Relaxed structures: Im-3m Nb(110) on Cm ScAl3N4(010) [wurtzite (11-20)]

15 cells of Nb(110) on 2 of ScAl3N4(010), with [1-13] along [001]; the film is strained by +3.2% and −4.8% in the plane and +1.3% along its normal. The learned potential PET-MAD placed the film on the substrate, for up to three pairs of terminations. DFT then relaxed up to 6 Å on each side of the interface, with the rest of the substrate held and the rest of the film rigid, and the same atoms of each slab alone.

The interface (Al72N96Nb75Sc24), relaxed in r2SCAN+rVV10:
267
Lattice="5.592 0 0 0.0007 20.2223 0 0 0 43.2" pbc="T T F"
Sc 2.716 4.989 6.932
Sc 2.717 15.1 6.932
N 4.553 9.406 7.013
N 4.553 19.517 7.013
N 4.642 4.471 7.216
N 4.642 14.582 7.216
N 2.857 1.934 7.298
N 2.779 6.927 7.293
N 2.858 12.045 7.298
N 2.779 17.038 7.293
Al 3.014 0.13 7.382
Al 4.407 7.66 7.417
Al 3.014 10.241 7.382
Al 4.408 17.771 7.417
Al 4.484 2.709 7.509
Al 4.484 12.82 7.509
N 1.727 4.414 8.627
Sc 0.026 10.06 8.608
N 1.728 14.525 8.627
Sc 0.026 20.172 8.608
Al 5.574 5.096 8.705
Al 1.869 7.601 8.748
N 2.005 9.515 8.746
Al 5.574 15.207 8.705
Al 1.869 17.712 8.748
N 2.005 19.626 8.746
N 0.006 2.033 8.803
Al 1.829 2.548 8.753
N 0.002 7.06 8.76
N 0.006 12.145 8.803
Al 1.83 12.659 8.753
N 0.002 17.171 8.76
N 4.776 4.523 10.349
Sc 2.772 5.04 10.284
N 4.581 9.48 10.285
N 4.776 14.634 10.349
Sc 2.773 15.152 10.284
N 4.581 19.592 10.285
Al 2.841 0.035 10.352
N 2.82 2.008 10.357
Al 4.686 2.615 10.394
N 2.784 7.117 10.372
Al 4.636 7.603 10.378
Al 2.841 10.146 10.352
N 2.82 12.119 10.357
Al 4.686 12.726 10.394
N 2.784 17.228 10.372
Al 4.636 17.714 10.378
Sc 0.001 -0.002 11.938
N 0.002 2.079 11.938
Al 1.863 2.544 11.938
N 1.758 4.414 11.938
Al 0.037 5.108 11.938
N 0.039 7.068 11.938
Al 1.907 7.681 11.938
N 1.998 9.583 11.938
Sc 0.002 10.11 11.938
N 0.003 12.19 11.938
Al 1.863 12.656 11.938
N 1.758 14.525 11.938
Al 0.037 15.219 11.938
N 0.04 17.179 11.938
Al 1.907 17.792 11.938
N 1.998 19.694 11.938
Al 2.833 0.052 13.539
N 2.835 2.012 13.539
Al 4.702 2.625 13.539
N 4.794 4.527 13.539
Sc 2.797 5.054 13.539
N 2.799 7.134 13.539
Al 4.659 7.6 13.539
N 4.554 9.47 13.539
Al 2.833 10.163 13.539
N 2.835 12.123 13.539
Al 4.703 12.736 13.539
N 4.794 14.639 13.539
Sc 2.798 15.165 13.539
N 2.799 17.245 13.539
Al 4.659 17.711 13.539
N 4.555 19.581 13.539
Sc 0.001 -0.002 15.14
N 0.002 2.079 15.14
Al 1.863 2.544 15.14
N 1.758 4.414 15.14
Al 0.037 5.108 15.14
N 0.039 7.068 15.14
Al 1.907 7.681 15.14
N 1.998 9.583 15.14
Sc 0.002 10.11 15.14
N 0.003 12.19 15.14
Al 1.863 12.656 15.14
N 1.758 14.525 15.14
Al 0.037 15.219 15.14
N 0.04 17.179 15.14
Al 1.907 17.792 15.14
N 1.998 19.694 15.14
Al 2.833 0.052 16.741
N 2.835 2.012 16.741
Al 4.702 2.625 16.741
N 4.794 4.527 16.741
Sc 2.797 5.054 16.741
N 2.799 7.134 16.741
Al 4.659 7.6 16.741
N 4.554 9.47 16.741
Al 2.833 10.163 16.741
N 2.835 12.123 16.741
Al 4.703 12.736 16.741
N 4.794 14.639 16.741
Sc 2.798 15.165 16.741
N 2.799 17.245 16.741
Al 4.659 17.711 16.741
N 4.555 19.581 16.741
Sc 0.001 -0.002 18.341
N 0.002 2.079 18.341
Al 1.863 2.544 18.341
N 1.758 4.414 18.341
Al 0.037 5.108 18.341
N 0.039 7.068 18.341
Al 1.907 7.681 18.341
N 1.998 9.583 18.341
Sc 0.002 10.11 18.341
N 0.003 12.19 18.341
Al 1.863 12.656 18.341
N 1.758 14.525 18.341
Al 0.037 15.219 18.341
N 0.04 17.179 18.341
Al 1.907 17.792 18.341
N 1.998 19.694 18.341
Al 4.693 2.626 19.929
N 4.774 4.53 19.936
N 2.771 7.101 19.92
Al 4.623 7.595 19.908
N 4.538 9.476 19.948
N 2.829 12.12 19.941
Al 4.701 12.714 19.947
N 4.8 14.61 19.929
N 2.832 17.224 19.893
Al 4.675 17.72 19.909
Al 2.844 0.055 19.954
N 2.818 2.032 19.95
Sc 2.763 5.019 20.023
Al 2.809 10.158 19.953
Sc 2.813 15.149 19.953
N 4.575 19.593 19.956
N 0.1 17.141 21.446
N 5.577 2.076 21.512
Al 1.833 2.555 21.548
N 5.56 7.062 21.498
Al 1.832 7.649 21.481
N 1.935 9.565 21.54
Al 1.857 12.654 21.52
Al 0.078 15.197 21.488
Al 1.948 17.762 21.473
Sc 0.047 0.008 21.558
Al 5.583 5.094 21.552
Sc 5.532 10.087 21.589
N 0.004 12.165 21.566
N 1.803 14.522 21.593
N 2.033 19.662 21.569
N 1.744 4.433 21.722
N 2.715 7.037 23.033
Al 4.516 7.619 23.037
N 2.924 17.157 22.98
Al 4.737 17.677 23.003
N 2.806 1.964 23.099
Al 4.66 2.535 23.128
N 4.684 4.452 23.103
N 2.828 12.138 23.113
N 4.837 14.595 23.076
N 4.621 19.52 23.12
N 4.412 9.482 23.17
Al 2.697 10.163 23.195
Al 4.723 12.702 23.189
Sc 2.848 15.112 23.237
Al 2.91 20.215 23.18
Sc 2.698 4.978 23.471
N 5.519 7.064 24.509
Al 1.74 7.638 24.514
N 0.247 17.232 24.504
N 5.59 1.748 24.566
Al 5.445 5.192 24.613
Al 0.04 15.323 24.575
Al 2.092 17.671 24.563
Al 1.776 2.293 24.653
N 1.748 9.539 24.743
Al 1.887 12.704 24.653
Sc 0.079 19.743 24.844
Sc 5.35 10.04 24.873
N 0.003 12.208 24.897
N 2.231 19.594 24.872
N 1.797 14.606 24.954
N 1.471 4.392 25.313
Nb 5.309 1.937 26.601
Nb 4.917 7.199 26.599
Nb 4.086 12.592 26.713
Nb 3.305 15.444 26.695
Nb 0.249 16.952 26.736
Nb 2.696 0.596 26.834
Nb 2.639 3.287 26.949
Nb 2.35 6.015 26.885
Nb 1.903 8.691 26.944
Nb 1.494 11.358 26.903
Nb 0.867 14.1 26.869
Nb 2.979 18.134 27.029
Nb 5.401 4.494 27.093
Nb 4.355 9.875 27.44
Nb 5.554 19.55 27.496
Nb 5.453 12.114 29.243
Nb 2.444 13.439 29.222
Nb 4.985 14.761 29.209
Nb 1.973 16.053 29.206
Nb 1.33 1.331 29.29
Nb 3.994 2.668 29.321
Nb 3.675 5.311 29.3
Nb 0.676 6.637 29.251
Nb 3.291 7.947 29.34
Nb 4.584 17.398 29.337
Nb 1.089 3.995 29.377
Nb 0.333 9.344 29.404
Nb 2.834 10.745 29.381
Nb 1.639 18.767 29.398
Nb 4.168 20.193 29.424
Nb 2.825 0.609 31.68
Nb 5.434 1.957 31.68
Nb 2.452 3.305 31.68
Nb 5.062 4.653 31.68
Nb 2.079 6.001 31.68
Nb 4.689 7.349 31.68
Nb 1.706 8.698 31.68
Nb 4.316 10.046 31.68
Nb 1.334 11.394 31.68
Nb 3.943 12.742 31.68
Nb 0.961 14.09 31.68
Nb 3.571 15.438 31.68
Nb 0.588 16.787 31.68
Nb 3.198 18.135 31.68
Nb 0.216 19.483 31.68
Nb 1.332 1.28 34.045
Nb 3.941 2.628 34.045
Nb 0.959 3.976 34.045
Nb 3.569 5.324 34.045
Nb 0.587 6.673 34.045
Nb 3.196 8.021 34.045
Nb 0.214 9.369 34.045
Nb 2.823 10.717 34.045
Nb 5.433 12.065 34.045
Nb 2.451 13.413 34.045
Nb 5.06 14.761 34.045
Nb 2.078 16.11 34.045
Nb 4.688 17.458 34.045
Nb 1.705 18.806 34.045
Nb 4.315 20.154 34.045
Nb 2.82 0.608 36.294
Nb 5.43 1.956 36.294
Nb 2.447 3.304 36.294
Nb 5.057 4.652 36.294
Nb 2.075 6 36.294
Nb 4.684 7.348 36.294
Nb 1.702 8.697 36.294
Nb 4.312 10.045 36.294
Nb 1.329 11.393 36.294
Nb 3.939 12.741 36.294
Nb 0.957 14.089 36.294
Nb 3.566 15.437 36.294
Nb 0.584 16.785 36.294
Nb 3.194 18.134 36.294
Nb 0.211 19.482 36.294

The strained slab of Im-3m Nb(110) alone (Nb75), relaxed in r2SCAN+rVV10:
75
Lattice="5.592 0 0 0.0007 20.2223 0 0 0 22.4" pbc="T T F"
Nb 2.841 0.584 6.555
Nb 5.45 1.929 6.555
Nb 2.466 3.279 6.556
Nb 5.076 4.629 6.555
Nb 2.093 5.976 6.555
Nb 4.702 7.323 6.555
Nb 1.721 8.672 6.556
Nb 4.331 10.02 6.555
Nb 1.349 11.368 6.555
Nb 3.958 12.716 6.555
Nb 0.977 14.063 6.555
Nb 3.587 15.413 6.555
Nb 0.604 16.761 6.556
Nb 3.214 18.108 6.555
Nb 0.232 19.457 6.555
Nb 1.351 1.255 8.824
Nb 3.961 2.603 8.824
Nb 0.978 3.951 8.824
Nb 3.587 5.299 8.824
Nb 0.605 6.647 8.824
Nb 3.214 7.995 8.824
Nb 0.232 9.344 8.824
Nb 2.842 10.692 8.824
Nb 5.452 12.04 8.824
Nb 2.47 13.388 8.824
Nb 5.08 14.736 8.824
Nb 2.098 16.084 8.824
Nb 4.707 17.433 8.824
Nb 1.725 18.781 8.824
Nb 4.335 20.128 8.824
Nb 2.846 0.576 11.199
Nb 5.455 1.925 11.199
Nb 2.473 3.273 11.199
Nb 5.083 4.621 11.199
Nb 2.1 5.969 11.199
Nb 4.71 7.317 11.199
Nb 1.728 8.665 11.199
Nb 4.337 10.014 11.199
Nb 1.355 11.362 11.199
Nb 3.965 12.71 11.199
Nb 0.982 14.058 11.199
Nb 3.592 15.406 11.199
Nb 0.61 16.754 11.199
Nb 3.219 18.102 11.199
Nb 0.237 19.451 11.199
Nb 1.353 1.248 13.564
Nb 3.963 2.596 13.564
Nb 0.98 3.944 13.564
Nb 3.59 5.292 13.564
Nb 0.608 6.64 13.564
Nb 3.217 7.989 13.564
Nb 0.235 9.337 13.564
Nb 2.845 10.685 13.564
Nb 5.454 12.033 13.564
Nb 2.472 13.381 13.564
Nb 5.082 14.729 13.564
Nb 2.099 16.078 13.564
Nb 4.709 17.426 13.564
Nb 1.726 18.774 13.564
Nb 4.336 20.122 13.564
Nb 2.841 0.575 15.814
Nb 5.451 1.924 15.814
Nb 2.469 3.272 15.814
Nb 5.078 4.62 15.814
Nb 2.096 5.968 15.814
Nb 4.706 7.316 15.814
Nb 1.723 8.664 15.814
Nb 4.333 10.012 15.814
Nb 1.351 11.361 15.814
Nb 3.96 12.709 15.814
Nb 0.978 14.057 15.814
Nb 3.587 15.405 15.814
Nb 0.605 16.753 15.814
Nb 3.215 18.101 15.814
Nb 0.233 19.45 15.814
